Relaxed surfaces of CuPt5 (C2/m)

Miller indices refer to the conventional cell with roughly a = 4.8 Å, b = 8.3 Å, c = 4.8 Å, beta = 109.5°. A slab's termination, or an adsorbate's site, needn't be the most stable one. Unless it was free, the lattice is the bulk crystal's, which may come from another functional.

A (13-1) slab (5 Cu and 25 Pt atoms), relaxed in r2SCAN:
30
Lattice="5.4891 0 0 1.3601 7.1559 0 0 0 23.2631" pbc="T T F"
Pt 2.755 1.58 7.112
Pt 5.506 1.56 7.104
Pt 1.397 3.951 7.144
Pt 2.754 6.364 7.147
Pt 4.108 3.946 7.165
Cu 5.494 6.347 7.173
Pt 1.363 0.781 9.412
Pt 4.118 0.81 9.371
Cu 2.735 3.159 9.388
Pt 5.481 3.17 9.402
Pt 1.359 5.517 9.385
Pt 4.109 5.543 9.398
Cu 0 0 11.632
Pt 2.745 0 11.632
Pt 1.368 2.369 11.603
Pt 4.111 2.383 11.618
Pt 2.738 4.773 11.645
Pt 5.481 4.787 11.66
Pt 2.74 1.612 13.865
Pt 5.49 1.639 13.878
Pt 1.368 3.986 13.861
Cu 4.114 3.997 13.875
Pt 2.732 6.346 13.892
Pt 5.486 6.375 13.851
Cu 1.355 0.809 16.09
Pt 4.096 0.792 16.116
Pt 2.741 3.21 16.098
Pt 5.453 3.205 16.119
Pt 1.343 5.596 16.159
Pt 4.094 5.576 16.151

A (001) slab (4 Cu and 20 Pt atoms), relaxed in r2SCAN with the first 12 atoms held:
24
Lattice="4.7626 0 0 -2.3813 4.1498 0 0 0 29.8978" pbc="T T F"
Pt 4.759 0 11.589
Pt 2.378 1.366 11.589
Pt -0.004 2.784 11.589
Cu 1.582 0 13.829
Pt 3.964 1.372 13.829
Pt 1.582 2.778 13.829
Pt 3.169 0 16.069
Pt 0.787 1.366 16.069
Pt -1.594 2.784 16.069
Cu 4.755 0 18.308
Pt 2.374 1.372 18.308
Pt -0.008 2.778 18.308
Pt 1.628 0 7.133
Pt 3.974 1.368 7.122
Pt 1.593 2.782 7.122
Cu 3.181 0 9.355
Pt 0.801 1.379 9.365
Pt -1.581 2.771 9.365
Pt 1.565 0 20.54
Pt 3.942 1.364 20.537
Pt 1.56 2.785 20.537
Cu 3.125 0 22.779
Pt 0.734 1.362 22.804
Pt 3.115 2.788 22.804

A (131) slab (6 Cu and 30 Pt atoms), relaxed in r2SCAN:
36
Lattice="6.1572 0 0 2.4424 7.3794 0 0 0 23.986" pbc="T T F"
Pt 4.232 0.559 7.19
Cu 6.758 1.853 7.221
Pt 3.046 3.098 7.166
Pt 5.483 4.389 7.192
Pt 7.913 5.544 7.191
Pt 4.271 6.772 7.174
Pt 6.105 0.019 9.054
Pt 2.438 1.237 9.068
Pt 4.895 2.463 9.055
Pt 7.328 3.705 9.052
Pt 3.649 4.924 9.11
Cu 6.111 6.157 9.119
Pt 4.275 0.631 11.012
Pt 6.767 1.853 11.017
Cu 3.056 3.074 11.019
Pt 5.5 4.31 11.008
Pt 7.976 5.54 11.032
Pt 4.268 6.776 11.021
Cu 6.155 0.003 12.967
Pt 2.445 1.224 12.969
Pt 4.937 2.446 12.974
Pt 1.229 3.68 12.965
Pt 3.678 4.916 12.954
Pt 6.154 6.146 12.978
Pt 4.317 0.614 14.931
Pt 0.617 1.84 14.918
Pt 3.106 3.058 14.932
Cu 5.543 4.299 14.867
Pt 1.847 5.532 14.876
Pt 4.326 6.752 14.934
Cu 2.454 1.224 16.765
Pt 4.979 2.518 16.796
Pt 1.226 3.685 16.812
Pt 3.741 4.912 16.795
Pt 6.171 6.068 16.794
Pt 2.451 7.358 16.82

A (11-1) slab (8 Cu and 40 Pt atoms), relaxed in r2SCAN:
48
Lattice="5.4891 0 0 2.7364 9.1645 0 0 0 28.2989" pbc="T T F"
Pt 2.742 0.072 7.35
Cu 5.483 0.098 7.442
Pt 1.374 2.159 8.328
Pt 4.101 2.152 8.32
Pt 2.704 6.736 8.363
Pt 5.508 6.737 8.366
Pt 5.492 4.24 9.247
Pt 2.726 4.257 9.252
Pt 6.845 8.744 9.599
Pt 4.106 8.762 9.596
Cu 2.74 1.675 10.647
Pt 5.476 1.673 10.648
Pt 4.108 6.175 10.632
Cu 6.845 6.197 10.643
Pt 1.373 3.733 11.695
Pt 4.106 3.705 11.759
Pt 2.732 8.267 11.886
Pt 5.461 8.274 11.898
Pt 4.106 1.24 12.984
Pt 1.356 1.254 12.965
Pt 2.729 5.796 12.965
Pt 5.477 5.785 12.968
Pt 2.721 3.316 14.104
Cu 5.48 3.316 14.09
Cu 4.089 7.859 14.209
Pt 6.849 7.859 14.195
Pt 2.726 0.77 15.315
Pt 5.477 0.757 15.334
Pt 4.092 5.391 15.331
Pt 6.84 5.379 15.334
Pt 1.348 2.908 16.413
Pt 4.109 2.901 16.401
Pt 5.463 7.47 16.54
Pt 2.707 7.442 16.604
Pt 1.356 0.338 17.651
Cu 4.093 0.335 17.652
Cu 2.724 4.978 17.655
Pt 5.462 5 17.667
Pt 2.725 2.431 18.7
Pt 5.463 2.413 18.703
Pt 6.843 6.918 19.047
Pt 4.077 6.935 19.052
Pt 1.376 4.439 19.936
Pt 4.061 4.438 19.933
Pt 2.706 9.016 19.971
Pt 5.468 9.024 19.979
Cu 1.35 1.912 20.856
Pt 4.091 1.939 20.949

A (241) slab (16 Cu and 80 Pt atoms), relaxed in r2SCAN:
96
Lattice="10.6568 0 0 0.7632 12.2908 0 0 0 25.0343" pbc="T T F"
Cu 0.834 12.186 7.406
Pt 1.521 3.564 7.49
Pt 1.878 9.765 7.519
Pt 2.52 1.07 7.71
Pt 2.965 7.288 7.738
Pt 3.91 4.768 7.919
Pt 4.306 10.898 7.926
Pt 4.944 2.181 8.089
Pt 5.375 8.339 8.106
Pt 6.328 5.838 8.312
Pt 6.718 11.999 8.29
Cu 7.444 3.232 8.538
Cu 7.813 9.37 8.514
Pt 8.482 0.711 8.637
Pt 8.838 6.858 8.686
Pt 9.925 4.356 8.835
Pt 10.246 10.438 8.794
Pt 0.613 7.947 8.988
Pt 0.25 1.845 9.052
Pt 1.732 5.495 9.286
Pt 2.202 11.592 9.462
Pt 2.824 2.898 9.685
Pt 3.232 9.04 9.716
Cu 3.916 0.388 9.899
Cu 4.283 6.519 9.907
Pt 5.373 4.018 10.06
Pt 5.771 10.18 10.069
Pt 6.406 1.452 10.268
Pt 6.775 7.599 10.294
Pt 7.864 5.066 10.468
Pt 8.246 11.219 10.451
Pt 8.91 2.563 10.676
Pt 9.287 8.711 10.669
Pt 9.94 0.013 10.925
Pt 10.321 6.158 10.926
Cu 0.694 3.636 11.143
Cu 1.061 9.747 11.133
Pt 1.763 1.133 11.397
Pt 2.129 7.241 11.351
Pt 3.2 4.722 11.624
Pt 3.612 10.872 11.667
Pt 4.267 2.2 11.86
Pt 4.657 8.333 11.877
Pt 5.734 5.807 12.075
Pt 6.126 11.975 12.08
Pt 6.766 3.247 12.297
Pt 7.149 9.402 12.313
Cu 7.811 0.744 12.51
Cu 8.183 6.885 12.525
Pt 9.229 4.382 12.737
Pt 9.609 10.518 12.721
Pt 10.261 1.822 12.959
Pt 10.631 7.945 12.955
Pt 1.071 5.428 13.174
Pt 1.444 11.586 13.157
Pt 2.138 2.906 13.41
Pt 2.489 9.047 13.368
Pt 3.575 6.496 13.638
Pt 3.208 0.388 13.683
Cu 4.644 3.992 13.892
Cu 5.041 10.173 13.902
Pt 5.674 1.47 14.108
Pt 6.055 7.616 14.11
Pt 7.085 5.066 14.358
Pt 7.471 11.209 14.365
Pt 8.131 2.563 14.567
Pt 8.511 8.701 14.583
Pt 9.22 0.03 14.74
Pt 9.589 6.176 14.767
Pt 10.622 3.611 14.974
Pt 10.987 9.739 14.965
Cu 1.054 1.11 15.128
Cu 1.422 7.241 15.135
Pt 2.514 4.73 15.349
Pt 2.869 10.88 15.318
Pt 3.899 8.327 15.572
Pt 3.606 2.134 15.749
Pt 5.088 5.784 15.983
Pt 5.488 11.972 16.046
Pt 6.069 3.273 16.199
Pt 6.511 9.481 16.24
Pt 7.157 0.771 16.348
Pt 7.513 6.918 16.397
Cu 8.551 4.396 16.496
Cu 8.945 10.549 16.52
Pt 9.667 1.791 16.722
Pt 10.04 7.921 16.744
Pt 0.394 5.448 16.945
Pt 0.726 11.58 16.928
Pt 1.428 2.861 17.116
Pt 1.795 9.022 17.108
Pt 2.373 0.341 17.296
Pt 2.818 6.559 17.325
Pt 3.817 4.065 17.545
Pt 4.223 10.154 17.515
Cu 5.267 7.734 17.629

A (021) slab (10 Cu and 50 Pt atoms), relaxed in r2SCAN:
60
Lattice="7.284 0 0 -2.0907 7.9849 0 0 0 29.4409" pbc="T T F"
Cu 5.174 7.93 7.408
Pt 5.187 3.212 7.823
Pt 0.449 7.237 7.831
Pt 0.377 2.433 8.224
Pt 2.957 6.507 8.201
Pt 3.002 1.75 8.574
Pt 5.629 5.689 8.563
Pt 0.922 4.908 8.935
Pt 5.551 0.949 9.024
Pt 3.535 4.267 9.56
Pt 1.007 0.275 9.724
Cu 6.205 3.56 10.22
Cu 1.515 7.549 10.233
Pt 1.525 2.829 10.693
Pt 4.127 6.794 10.683
Pt 4.15 2.07 11.128
Pt -0.517 6.025 11.136
Pt 2.041 5.302 11.648
Pt 6.711 1.315 11.678
Pt 2.031 0.584 12.206
Pt 4.612 4.56 12.167
Pt -0.036 3.819 12.683
Pt 2.562 7.805 12.684
Cu 2.561 3.079 13.205
Cu 5.161 7.062 13.191
Pt 5.146 2.342 13.711
Pt 0.468 6.335 13.713
Pt 0.475 1.588 14.219
Pt 3.084 5.578 14.205
Pt 3.065 0.85 14.727
Pt 5.668 4.841 14.714
Pt 5.649 0.114 15.235
Pt 0.974 4.104 15.222
Pt 3.587 3.35 15.73
Pt -1.11 7.342 15.728
Cu 6.172 2.613 16.236
Cu 1.481 6.615 16.25
Pt 1.485 1.873 16.757
Pt 4.08 5.872 16.757
Pt -0.582 5.108 17.235
Pt 4.121 1.132 17.274
Pt 6.692 0.39 17.793
Pt 2.022 4.377 17.763
Pt 4.583 3.622 18.313
Pt -0.125 7.651 18.304
Pt -0.076 2.863 18.748
Pt 2.515 6.882 18.758
Cu 2.528 2.131 19.221
Cu 5.128 6.128 19.208
Pt 0.442 5.417 19.717
Pt 5.198 1.425 19.881
Pt 3.182 4.743 20.417
Pt 0.527 0.784 20.506
Pt 3.104 0.003 20.877
Pt 5.731 3.942 20.867
Pt 1.072 3.258 21.217
Pt 3.685 7.17 21.24
Pt 3.546 2.48 21.618
Pt -1.091 6.44 21.61
Cu 1.468 5.746 22.033

A (152) slab (18 Cu and 90 Pt atoms), relaxed in r2SCAN:
108
Lattice="11.9839 0 0 -1.8808 12.1699 0 0 0 25.1462" pbc="T T F"
Cu 11.89 0.039 7.374
Pt 10.326 2.2 7.53
Pt 9.365 8.352 7.517
Pt 8.835 4.351 7.712
Pt 7.934 10.542 7.677
Pt 8.209 0.632 7.861
Pt 7.293 6.72 7.872
Pt 6.681 2.859 8.03
Pt 5.79 8.967 8.023
Pt 5.11 5.11 8.196
Pt 4.149 11.176 8.178
Cu 4.459 1.26 8.411
Cu 3.538 7.355 8.43
Pt 2.864 3.593 8.569
Pt 1.888 9.659 8.566
Pt 1.366 5.799 8.732
Pt 0.395 11.89 8.665
Pt 0.741 2.022 8.789
Pt -0.21 8.035 8.8
Pt 11.228 4.256 8.907
Pt 10.291 10.276 9.023
Pt 9.593 6.419 9.268
Pt 10.429 0.367 9.431
Cu 8.812 2.57 9.678
Cu 7.894 8.68 9.652
Pt 7.257 4.833 9.846
Pt 6.298 10.917 9.845
Pt 6.598 0.992 9.974
Pt 5.679 7.095 9.98
Pt 5.034 3.221 10.178
Pt 4.092 9.32 10.165
Pt 2.512 11.567 10.348
Pt 3.485 5.485 10.371
Pt 2.811 1.68 10.494
Pt 1.882 7.775 10.509
Cu 1.272 3.908 10.73
Cu 0.329 9.982 10.736
Pt 0.654 0.056 10.929
Pt -0.284 6.134 10.917
Pt 11.088 2.395 11.085
Pt 10.136 8.429 11.078
Pt 9.499 4.571 11.326
Pt 8.55 10.633 11.365
Pt 8.852 0.706 11.609
Pt 7.953 6.804 11.556
Pt 7.234 2.954 11.799
Pt 6.302 9.048 11.792
Cu 5.663 5.193 12.013
Cu 4.708 11.276 12.016
Pt 5.026 1.338 12.202
Pt 4.088 7.443 12.199
Pt 3.463 3.618 12.383
Pt 2.52 9.716 12.378
Pt 1.908 5.858 12.577
Pt 0.957 11.945 12.569
Pt 1.283 2.014 12.763
Pt 0.344 8.087 12.768
Pt -0.281 4.295 12.945
Pt -1.224 10.36 12.947
Cu 11.066 0.44 13.133
Cu 10.141 6.527 13.131
Pt 9.495 2.679 13.348
Pt 8.546 8.755 13.354
Pt 7.877 4.927 13.538
Pt 6.895 10.998 13.59
Pt 7.23 1.062 13.82
Pt 6.299 7.17 13.781
Pt 5.641 3.238 14.062
Pt 4.712 9.374 14.068
Pt 4.092 5.577 14.217
Pt 3.148 11.669 14.229
Cu 3.474 1.725 14.416
Cu 2.535 7.82 14.41
Pt 0.982 10.028 14.638
Pt 1.934 3.952 14.652
Pt 1.261 0.148 14.775
Pt 0.352 6.236 14.798
Pt -0.289 2.412 14.968
Pt -1.228 8.483 14.981
Pt 10.131 4.641 15.172
Pt 9.169 10.707 15.166
Pt 9.472 0.8 15.3
Pt 8.55 6.886 15.301
Cu 7.917 3.063 15.468
Cu 6.954 9.122 15.495
Pt 6.3 5.265 15.715
Pt 5.256 11.384 15.879
Pt 4.557 7.527 16.124
Pt 5.501 1.377 16.239
Pt 3.074 9.768 16.347
Pt 4.005 3.61 16.357
Pt 1.498 12.004 16.415
Pt 2.47 5.913 16.481
Pt 1.881 2.039 16.577
Pt 0.976 8.143 16.58
Cu 0.286 4.373 16.735
Cu -0.674 10.448 16.716
Pt 11.619 0.523 16.95
Pt 10.699 6.627 16.968
Pt 10.048 2.774 17.116
Pt 9.058 8.836 17.123
Pt 8.52 5.001 17.285
Pt 7.556 11.083 17.274
Pt 7.894 1.282 17.435
Pt 6.915 7.261 17.47
Pt 6.403 3.433 17.616
Pt 5.483 9.451 17.629
Cu 4.839 5.594 17.772

A (130) slab (10 Cu and 50 Pt atoms), relaxed in r2SCAN:
60
Lattice="8.2617 0 0 -2.7499 9.1 0 0 0 26.0243" pbc="T T F"
Pt 6.904 1.127 7.34
Pt 1.359 1.157 7.335
Pt 4.118 1.184 7.294
Pt -0.007 8.188 8.289
Pt 2.727 8.192 8.315
Cu 6.884 3.649 8.407
Pt 1.374 3.673 8.36
Pt 4.054 3.659 8.378
Cu 5.521 8.2 8.353
Pt 1.369 6.142 9.297
Pt 4.117 6.144 9.306
Pt -1.393 6.156 9.313
Pt -0.013 1.637 9.579
Pt 2.758 1.626 9.618
Pt 5.505 1.65 9.578
Pt 5.48 4.194 10.613
Pt 4.105 8.638 10.637
Pt 0.003 4.207 10.654
Cu 2.738 4.174 10.667
Pt -1.351 8.632 10.677
Cu 1.366 8.641 10.661
Pt 0.002 6.621 11.835
Pt 2.724 6.609 11.751
Pt 5.517 6.62 11.81
Pt 1.367 2.076 11.865
Pt 4.131 2.07 11.857
Pt 6.89 2.102 11.868
Cu -1.378 4.575 13.024
Pt 1.367 4.586 13.008
Pt 4.135 4.58 12.997
Pt 0.002 9.07 13.027
Pt 2.769 9.064 13.017
Cu 5.515 9.075 13.001
Pt -0.003 2.448 14.157
Pt 2.756 2.48 14.167
Pt 5.52 2.474 14.159
Pt -1.38 7.03 14.215
Pt 4.135 7.029 14.189
Pt 1.413 7.041 14.273
Pt 5.488 5.018 15.347
Pt 6.883 0.343 15.371
Pt 1.406 0.356 15.411
Cu 4.149 0.376 15.358
Pt 0.032 5.012 15.388
Cu 2.771 5.009 15.363
Pt 1.382 2.9 16.447
Pt 4.129 2.924 16.406
Pt 6.9 2.913 16.446
Pt 0.02 7.506 16.718
Pt 2.768 7.508 16.727
Pt 5.53 7.494 16.711
Cu 0.003 0.901 17.618
Pt 2.832 0.891 17.647
Pt 5.513 0.877 17.665
Cu -1.384 5.45 17.671
Pt 1.41 5.458 17.71
Pt 4.144 5.462 17.735
Pt -0.017 3.423 18.684
Pt 2.768 3.366 18.731
Pt 5.528 3.393 18.689

A (13-2) slab (12 Cu and 60 Pt atoms), relaxed in r2SCAN:
72
Lattice="8.2617 0 0 -2.8004 11.9918 0 0 0 24.9576" pbc="T T F"
Pt 6.908 1.751 7.223
Pt 1.313 1.727 7.308
Cu 4.123 1.769 7.29
Pt -0.061 3.914 8.042
Pt 2.745 3.846 8.089
Pt 5.495 3.863 8.052
Pt 4.129 9.874 8.147
Pt -1.442 9.883 8.153
Pt 1.34 9.861 8.225
Pt 2.769 0.057 8.706
Pt 5.521 0.061 8.702
Pt 1.359 5.982 8.833
Cu 8.247 0.047 8.864
Pt 4.096 5.951 8.868
Cu 6.85 5.971 8.902
Pt -0.036 8.104 9.683
Pt 2.729 8.134 9.689
Pt 5.488 8.111 9.683
Pt 1.385 2.207 9.903
Pt 4.124 2.199 9.855
Pt 6.885 2.204 9.897
Pt 0.006 4.423 10.725
Cu 2.739 4.415 10.743
Pt 5.47 4.428 10.737
Pt -1.398 10.387 10.698
Cu 1.347 10.416 10.735
Pt 4.084 10.422 10.687
Pt 0.003 0.632 11.623
Pt 2.777 0.591 11.607
Pt 5.517 0.622 11.612
Pt -1.407 6.628 11.55
Pt 1.366 6.61 11.572
Pt 4.111 6.611 11.565
Pt -0.036 8.812 12.434
Pt 2.734 8.793 12.432
Cu 5.479 8.784 12.434
Pt 1.378 2.834 12.526
Pt 4.148 2.815 12.523
Cu 6.894 2.842 12.523
Pt -1.406 11.005 13.345
Pt 4.108 10.995 13.335
Pt 0 5.016 13.392
Pt 2.745 5.017 13.386
Pt 5.519 4.998 13.407
Pt 1.335 11.035 13.351
Cu 2.765 1.211 14.223
Pt -1.358 7.199 14.22
Cu 1.372 7.212 14.214
Pt 4.105 7.204 14.232
Pt 0.027 1.205 14.27
Pt 5.51 1.24 14.26
Pt -0.013 9.428 15.103
Pt 2.727 9.42 15.055
Pt 5.488 9.423 15.06
Pt 1.383 3.493 15.269
Pt 4.148 3.523 15.275
Pt 6.885 3.516 15.275
Pt 2.753 5.645 16.124
Pt 0.015 5.676 16.089
Cu 5.524 5.656 16.055
Cu 4.126 11.58 16.094
Pt -1.409 11.566 16.256
Pt 1.343 11.57 16.252
Pt 2.772 1.766 16.732
Pt 5.553 1.744 16.805
Pt -0.018 1.753 16.81
Pt 4.173 7.713 16.916
Pt -1.383 7.764 16.905
Pt 1.367 7.78 16.869
Pt 2.799 9.9 17.649
Cu -0.012 9.858 17.668
Pt 5.466 9.876 17.734
